Relaxed structures: Al0.125Ga0.875As0.5625Sb0.4375/In0.4375Ga0.5625As0.75Sb0.25 on InAs0.5625P0.4375(001)

Each layer is strained to the substrate's lattice, and an alloy is one quasirandom cell.

Bulk Al0.125Ga0.875As0.5625Sb0.4375, strained in its (001) plane (2 Al, 9 As, 14 Ga and 7 Sb atoms), relaxed in r2SCAN+rVV10:
32
Lattice="8.4825 0 0 0 8.4825 0 0 0 11.4363" pbc="T T T"
Al 0.12 8.365 0.719
Ga 4.122 0.002 0.823
Ga 0.029 4.339 0.789
Ga 4.225 4.248 0.89
As 2.093 4.267 2.199
As 6.398 4.276 2.201
As 2.084 8.45 2.208
Sb 6.384 8.461 2.193
Ga 2.023 2.127 3.494
Ga 6.475 2.216 3.596
Ga 2.11 6.349 3.582
Al 6.362 6.267 3.694
As 0.052 2.139 4.977
Sb 4.206 2.138 4.984
As 0.041 6.346 4.971
As 4.19 6.341 4.971
Ga 0.107 4.249 6.331
Ga 0.09 8.476 6.311
Ga 4.123 4.353 6.427
Ga 4.141 8.369 6.403
As 2.084 4.275 7.804
Sb 6.385 4.277 7.811
Sb 6.387 8.448 7.812
As 2.086 8.452 7.801
Ga 2.11 2.141 9.108
Ga 2.024 6.344 9.213
Ga 6.358 2.122 9.291
Ga 6.482 6.361 9.398
Sb 0.048 2.135 10.74
Sb 4.184 2.138 10.744
As 0.062 6.342 10.749
Sb 4.205 6.351 10.748

Bulk In0.4375Ga0.5625As0.75Sb0.25, strained in its (001) plane (12 As, 9 Ga, 7 In and 4 Sb atoms), relaxed in r2SCAN+rVV10:
32
Lattice="8.4825 0 0 0 8.4825 0 0 0 11.8198" pbc="T T T"
Ga 8.444 0.057 0.828
In 4.371 4.179 0.805
In 8.353 4.157 0.763
Ga 4.276 0.049 0.862
As 2.111 8.451 2.163
As 6.366 0.045 2.271
Sb 2.099 4.315 2.353
As 6.385 4.203 2.475
Ga 6.431 6.42 3.665
Ga 2.035 6.531 3.704
In 2.141 1.995 3.848
Ga 6.357 2.068 3.778
As 8.467 6.494 5.095
As 8.364 2.01 5.199
Sb 4.243 6.394 5.167
As 4.371 2.1 5.275
In 8.454 4.264 6.575
Ga 8.43 8.478 6.581
Ga 4.289 0.074 6.66
Ga 4.283 4.172 6.656
As 2.104 0.052 7.881
As 2.208 4.17 8.008
As 6.375 8.426 7.993
As 6.286 4.296 8.121
In 2.141 6.396 9.397
Ga 6.34 6.421 9.397
In 2.126 2.056 9.607
In 6.355 2.052 9.59
Sb 8.375 6.45 11.021
As 8.468 1.995 11.141
Sb 4.347 6.469 11.059
As 4.254 1.996 11.18

A superlattice of the two layers (4 Al, 33 As, 34 Ga, 10 In and 15 Sb atoms), relaxed in r2SCAN:
96
Lattice="8.4825 0 0 0 8.4825 0 0 0 34.8871" pbc="T T T"
Ga 8.469 4.293 0.731
Al 0.05 8.464 0.709
Ga 4.195 0.086 0.84
Ga 4.262 4.185 0.813
As 2.083 0.007 2.135
As 2.095 4.244 2.105
As 6.394 4.269 2.192
Sb 6.395 8.47 2.267
Ga 2.023 2.135 3.468
Ga 2.109 6.353 3.503
Ga 6.481 2.235 3.624
Al 6.364 6.251 3.699
As 4.174 6.337 4.949
As 0.067 2.148 4.983
Sb 4.197 2.146 4.984
As 0.059 6.34 4.951
Ga 0.116 4.256 6.334
Ga 0.097 8.471 6.312
Ga 4.112 4.358 6.426
Ga 4.133 8.364 6.397
As 2.084 4.277 7.811
Sb 6.383 4.28 7.814
As 2.087 8.447 7.814
Sb 6.384 8.441 7.823
Ga 2.11 2.147 9.119
Ga 2.027 6.332 9.229
Ga 6.355 2.126 9.309
Ga 6.485 6.352 9.424
Sb 0.056 2.141 10.762
Sb 4.173 2.149 10.77
As 0.074 6.324 10.775
Sb 4.196 6.334 10.776
Al 0.139 8.359 12.161
Ga 0.037 4.333 12.287
Ga 4.092 8.48 12.263
Ga 4.211 4.246 12.391
Sb 6.378 8.451 13.565
As 6.397 4.269 13.696
As 2.079 8.444 13.692
As 2.086 4.266 13.755
Ga 2.012 2.091 15.037
Ga 6.466 2.153 15.022
Al 6.361 6.321 15.127
Ga 2.11 6.379 15.144
Sb 4.25 2.049 16.47
As 8.465 2.017 16.465
As 4.264 6.44 16.47
As 8.451 6.447 16.476
In 8.395 4.225 17.909
Ga 8.451 8.471 17.942
In 4.341 4.343 18.04
Ga 4.266 8.384 18.006
As 2.104 8.406 19.32
As 6.373 8.471 19.406
As 6.414 4.236 19.626
Sb 2.08 4.329 19.58
Ga 6.357 2.06 20.904
Ga 6.454 6.416 20.865
Ga 2.014 6.538 20.927
In 2.144 1.967 21.002
As 8.462 6.498 22.325
As 8.36 2.001 22.357
As 4.376 2.092 22.433
Sb 4.248 6.395 22.354
Ga 8.426 0.01 23.786
Ga 4.293 0.078 23.845
Ga 4.286 4.163 23.84
In 8.454 4.246 23.774
As 2.11 0.059 25.084
As 2.214 4.165 25.21
As 6.37 8.438 25.196
As 6.283 4.291 25.324
In 2.145 6.398 26.607
Ga 6.337 6.428 26.601
In 2.132 2.055 26.824
In 6.351 2.051 26.808
Sb 8.372 6.456 28.233
Sb 4.353 6.48 28.282
As 4.258 1.986 28.409
As 8.468 1.992 28.358
In 4.389 4.178 29.835
In 8.338 4.158 29.796
Ga 4.278 0.05 29.94
Ga 8.446 0.058 29.88
As 2.096 8.45 31.244
Sb 2.105 4.322 31.349
As 6.387 0.053 31.359
As 6.383 4.199 31.531
Ga 6.447 6.408 32.737
Ga 2.028 6.494 32.755
In 2.113 2.042 32.888
Ga 6.378 2.087 32.886
Sb 4.238 6.408 34.217
As 8.48 6.403 34.186
As 4.331 2.108 34.33
As 8.393 2.117 34.34
